Relaxed structures: Im-3m Cr(110) on F-43m BN(110)

3 cells of Cr(110) on 4 of BN(110), with [1-11] along [1-10]; the film is strained by −0.1% and −0.1% in the plane and +0.1% along its normal. The learned potential PET-MAD placed the film on the substrate, for up to three pairs of terminations. DFT then relaxed up to 6 Å on each side of the interface, with the rest of the substrate held and the rest of the film rigid, and the same atoms of each slab alone.

The interface (B44Cr36N44), relaxed in r2SCAN+rVV10:
124
Lattice="5.1061 0 0 0 7.2211 0 0 0 38.4" pbc="T T F"
N 1.276 2.765 6.713
N 3.829 2.765 6.713
N 1.276 6.375 6.713
N 3.829 6.375 6.713
B 2.553 3.421 6.933
B 5.106 3.421 6.933
B 2.553 7.031 6.933
B 5.106 7.031 6.933
B 1.276 1.801 7.936
B 3.829 1.801 7.936
B 1.276 5.412 7.936
B 3.829 5.412 7.936
N 0 0.923 7.954
N 2.553 0.923 7.954
N 0 4.534 7.954
N 2.553 4.534 7.954
N 1.276 2.706 9.261
N 3.829 2.706 9.261
B 0 3.607 9.277
B 2.553 3.607 9.277
N 1.276 6.317 9.261
N 3.829 6.317 9.261
B 0 7.217 9.277
B 2.553 7.217 9.277
N 0 0.903 10.53
N 2.553 0.903 10.53
B 1.276 1.805 10.53
B 3.83 1.805 10.53
N 0 4.513 10.53
N 2.553 4.513 10.53
B 1.276 5.416 10.53
B 3.83 5.416 10.53
B 0 0 11.806
B 2.553 0 11.806
N 1.276 2.708 11.806
N 3.83 2.708 11.806
B 0 3.611 11.806
B 2.553 3.611 11.806
N 1.276 6.319 11.806
N 3.83 6.319 11.806
N 0 0.903 13.083
N 2.553 0.903 13.083
B 1.276 1.805 13.083
B 3.83 1.805 13.083
N 0 4.513 13.083
N 2.553 4.513 13.083
B 1.276 5.416 13.083
B 3.83 5.416 13.083
B 0 0 14.359
B 2.553 0 14.359
N 1.276 2.708 14.359
N 3.83 2.708 14.359
B 0 3.611 14.359
B 2.553 3.611 14.359
N 1.276 6.319 14.359
N 3.83 6.319 14.359
N 0 0.903 15.636
N 2.553 0.903 15.636
B 1.276 1.805 15.636
B 3.83 1.805 15.636
N 0 4.513 15.636
N 2.553 4.513 15.636
B 1.276 5.416 15.636
B 3.83 5.416 15.636
N 1.274 2.711 16.915
N 3.827 2.707 16.917
B 2.552 3.606 16.908
B 5.103 3.606 16.907
N 1.277 6.318 16.903
N 3.83 6.316 16.905
B 0 7.216 16.904
B 2.554 7.217 16.905
N 2.549 0.936 18.191
N 5.102 0.934 18.191
B 1.279 1.803 18.197
B 3.832 1.803 18.201
N 0.001 4.503 18.188
N 2.555 4.501 18.189
B 1.265 5.392 18.193
B 3.817 5.393 18.197
B 0.032 3.56 19.398
B 2.585 3.559 19.399
N 1.233 6.331 19.368
N 3.785 6.333 19.37
B 2.514 7.157 19.371
B 5.068 7.157 19.371
N 1.324 2.728 19.501
N 3.878 2.729 19.503
Cr 2.091 1.412 21.269
Cr 4.644 1.412 21.269
Cr 1.277 3.784 21.306
Cr 3.83 3.784 21.307
Cr 0.559 6.272 21.294
Cr 3.112 6.273 21.294
Cr 1.315 0.199 23.355
Cr 3.868 0.199 23.355
Cr 0.454 2.618 23.364
Cr 3.007 2.618 23.364
Cr 2.183 5.006 23.355
Cr 4.736 5.006 23.355
Cr 2.164 1.402 25.445
Cr 4.717 1.402 25.445
Cr 1.316 3.81 25.448
Cr 3.869 3.81 25.448
Cr 0.462 6.216 25.439
Cr 3.015 6.216 25.439
Cr 1.313 0.197 27.53
Cr 3.866 0.197 27.53
Cr 0.462 2.604 27.53
Cr 3.015 2.604 27.53
Cr 2.164 5.011 27.53
Cr 4.717 5.011 27.53
Cr 2.164 1.4 29.619
Cr 4.717 1.4 29.619
Cr 1.313 3.807 29.619
Cr 3.866 3.807 29.619
Cr 0.462 6.214 29.619
Cr 3.015 6.214 29.619
Cr 1.313 0.197 31.707
Cr 3.866 0.197 31.707
Cr 0.462 2.604 31.707
Cr 3.015 2.604 31.707
Cr 2.164 5.011 31.707
Cr 4.717 5.011 31.707

The strained slab of Im-3m Cr(110) alone (Cr36), relaxed in r2SCAN+rVV10:
36
Lattice="5.1061 0 0 0 7.2211 0 0 0 24" pbc="T T F"
Cr 1.914 1.45 6.778
Cr 4.466 1.45 6.778
Cr 1.062 3.857 6.778
Cr 3.616 3.857 6.778
Cr 0.211 6.264 6.778
Cr 2.764 6.264 6.778
Cr 1.062 0.246 8.867
Cr 3.616 0.246 8.867
Cr 0.211 2.653 8.867
Cr 2.764 2.653 8.867
Cr 1.914 5.06 8.867
Cr 4.466 5.06 8.867
Cr 1.914 1.45 10.956
Cr 4.466 1.45 10.956
Cr 1.062 3.857 10.956
Cr 3.616 3.857 10.956
Cr 0.211 6.264 10.956
Cr 2.764 6.264 10.956
Cr 1.062 0.246 13.044
Cr 3.616 0.246 13.044
Cr 0.211 2.653 13.044
Cr 2.764 2.653 13.044
Cr 1.914 5.06 13.044
Cr 4.466 5.06 13.044
Cr 1.914 1.45 15.133
Cr 4.466 1.45 15.133
Cr 1.062 3.857 15.133
Cr 3.616 3.857 15.133
Cr 0.211 6.264 15.133
Cr 2.764 6.264 15.133
Cr 1.062 0.246 17.222
Cr 3.616 0.246 17.222
Cr 0.211 2.653 17.222
Cr 2.764 2.653 17.222
Cr 1.914 5.06 17.222
Cr 4.466 5.06 17.222
